Relaxed surfaces of BaPt4As6 (C2/c)

Miller indices refer to the conventional cell with roughly a = 8.8 Å, b = 8.4 Å, c = 12.1 Å, beta = 90.7°. A slab's termination, or an adsorbate's site, needn't be the most stable one. Unless it was free, the lattice is the bulk crystal's, which may come from another functional.

A (110) slab (24 As, 4 Ba and 16 Pt atoms), relaxed in r2SCAN with the first 22 atoms held:
44
Lattice="6.0603 0 0 -0.1087 12.0674 0 0 0 26.4442" pbc="T T F"
As 2.529 3.703 10.849
As 0.837 0.648 10.933
As 5.42 5.359 10.931
As 2.229 9.734 11.107
Pt 0.128 2.998 11.195
Pt 3.108 6.008 11.67
Pt 3.053 12.041 11.67
Pt 0.028 9.017 12.144
As 3.987 2.281 12.233
As 0.796 6.656 12.408
As 5.379 11.367 12.407
As 3.686 8.312 12.49
As 3.951 5.32 13.954
As 2.422 11.366 14.006
Ba 0.831 2.97 14.076
Pt 3.74 2.962 14.653
Pt 0.21 5.982 14.697
Pt 2.74 9.001 14.74
Pt 0.155 12.015 14.697
Ba 5.649 8.993 15.317
As 4.058 0.597 15.388
As 2.529 6.643 15.439
Ba 0.76 2.998 7.796
As 3.927 5.256 7.877
As 2.015 11.3 7.915
Pt 0.031 0.099 8.737
Pt 0.049 5.94 8.733
Pt 3.591 2.998 8.79
Pt 2.285 9.065 8.807
Ba 5.256 9.025 9.089
As 3.751 0.602 9.242
As 2.354 6.649 9.261
As 2.866 3.594 16.925
As 1.129 0.529 17.017
As 5.793 5.224 17.059
Pt 0.494 2.879 17.271
As 2.626 9.595 17.283
Pt 3.477 5.95 17.543
Pt 3.413 11.933 17.583
As 4.393 2.141 18.182
As 1.261 6.62 18.349
Pt 0.432 8.892 18.266
As 5.632 11.175 18.373
As 4.174 8.103 18.478

A (010) slab (36 As, 6 Ba and 24 Pt atoms), relaxed in r2SCAN:
66
Lattice="8.7552 0 0 -0.1504 12.067 0 0 0 28.3071" pbc="T T F"
As 8.374 7.471 7.935
As 0.156 10.629 7.935
Pt 1.679 8.813 8.484
Pt 6.851 9.288 8.484
Ba -0.038 3.017 8.818
As 2.256 6.527 8.957
As 6.274 11.573 8.957
As 5.312 2.274 9.849
As 3.368 3.759 9.849
Pt 8.618 0.055 9.891
Pt 0.062 5.978 9.891
Pt 4.312 6.035 10.185
As 5.266 8.352 10.173
As 3.264 9.748 10.173
Pt 4.218 12.066 10.185
As 2.071 0.649 10.892
As 6.609 5.384 10.892
Ba -0.113 9.05 11.069
Pt 1.725 2.995 11.635
Pt 6.955 3.038 11.635
As 7.608 0.677 12.03
As 1.073 5.357 12.03
As 3.078 6.733 12.15
As 5.452 11.368 12.15
Pt 6.093 9.019 12.474
Pt 2.436 9.082 12.474
As 6.488 6.648 13.025
As 2.041 11.452 13.025
Ba 4.34 3.017 13.143
As 0.971 2.312 13.937
As 7.709 3.722 13.937
Pt 0 0 14.154
Pt 4.378 0 14.154
Pt -0.075 6.033 14.154
Pt 4.302 6.033 14.154
As 0.895 8.345 14.37
As 7.634 9.755 14.37
Ba 4.265 9.05 15.165
As 6.564 0.615 15.282
As 2.116 5.419 15.282
Pt 2.511 3.048 15.833
Pt 6.169 2.985 15.833
As 3.153 0.699 16.157
As 5.527 5.334 16.157
As 7.532 6.71 16.277
As 0.997 11.39 16.277
Pt 1.65 9.029 16.672
Pt 6.88 9.072 16.672
Ba -0.038 3.017 17.238
As 1.996 6.683 17.415
As 6.534 11.418 17.415
Pt 4.387 0.001 18.122
As 5.341 2.319 18.134
As 3.339 3.715 18.134
Pt 4.293 6.032 18.122
Pt 8.543 6.089 18.416
Pt -0.013 12.012 18.416
As 5.237 8.308 18.458
As 3.293 9.793 18.458
As 2.331 0.494 19.35
As 6.349 5.54 19.35
Ba -0.113 9.05 19.489
Pt 1.754 2.779 19.823
Pt 6.926 3.254 19.823
As 8.449 1.438 20.372
As 0.231 4.595 20.372

A (001) slab (12 As, 2 Ba and 8 Pt atoms), relaxed in r2SCAN with the first 11 atoms held:
22
Lattice="6.0603 0 0 0.264 6.0546 0 0 0 26.2229" pbc="T T F"
As 5.433 3.718 10.954
As 2.476 5.317 10.967
Pt 3.108 2.975 11.622
Pt 6.27 6.003 11.622
As 3.739 0.633 12.277
As 0.783 2.233 12.289
As 3.933 3.518 13.933
Pt 6.134 2.475 14.642
Ba 0.777 5.356 14.639
Pt 3.685 5.933 14.635
As 2.475 2.123 15.344
As 3.849 3.889 7.896
Ba 5.761 0.377 8.32
Pt 6.115 3.331 8.719
Pt 3.024 6.041 8.726
As 2.36 2.407 9.203
As 5.379 2.406 17.016
As 3.883 5.403 17.074
Pt 3.009 3.095 17.464
Pt 5.941 0.131 17.658
As 0.823 3.934 18.176
As 2.135 0.904 18.268

A (101) slab (36 As, 6 Ba and 24 Pt atoms), relaxed in r2SCAN with the first 26 atoms held:
66
Lattice="8.3819 0 0 0 14.9975 0 0 0 26.3666" pbc="T T F"
As 4.013 3.316 11.422
As 1.071 5.359 11.422
As 0.178 10.815 11.422
As 3.12 12.858 11.422
Ba 7.523 2.15 11.815
Ba 5.05 9.649 11.815
As 4.013 0.983 12.208
As 3.12 6.439 12.208
As 0.178 8.482 12.208
As 1.071 13.938 12.208
As 6.319 5.817 13.029
As 6.254 13.316 13.029
Pt 1.737 1.038 13.328
Pt 2.454 8.536 13.328
Pt 0 4.599 13.576
Pt 4.191 4.599 13.576
Pt 0 12.098 13.576
Pt 4.191 12.098 13.576
Pt 5.928 0.663 13.825
Pt 6.645 8.161 13.825
As 2.063 3.382 14.123
As 2.128 10.881 14.123
As 8.204 0.717 14.944
As 5.262 2.76 14.944
As 4.369 8.215 14.944
As 7.31 10.259 14.944
As 7.594 1.001 8.187
As 4.978 8.499 8.187
Ba 3.235 4.951 8.307
Ba 0.956 12.449 8.307
As 8.131 3.398 8.629
As 4.442 10.897 8.629
As 5.274 1.493 8.737
As 7.299 8.992 8.737
As 2.163 0.923 9.476
As 2.027 8.422 9.476
Pt 5.849 3.664 9.774
Pt 6.724 11.163 9.774
Pt 4.12 7.23 10.123
Pt 0.071 14.728 10.123
Pt 8.329 7.242 10.169
Pt 4.243 14.741 10.169
Pt 1.745 3.26 10.255
Pt 2.446 10.758 10.255
As 6.233 5.976 10.549
As 6.34 13.475 10.549
Ba 0.844 6.985 15.469
Ba 3.347 14.484 15.469
As 7.258 3.962 15.662
As 5.315 11.461 15.662
As 4.336 5.885 15.861
As 8.237 13.384 15.861
As 2.154 2.978 16.539
As 2.037 10.477 16.539
Pt 4.343 2.001 16.988
Pt 8.248 2.169 16.975
Pt 6.574 5.871 16.981
Pt 8.23 9.5 16.988
Pt 4.324 9.668 16.975
Pt 5.999 13.369 16.981
Pt 2.394 5.188 17.322
Pt 1.797 12.686 17.322
As 6.297 0.754 17.635
As 6.275 8.253 17.635
As 0.139 4.56 18.15
As 4.052 12.059 18.15
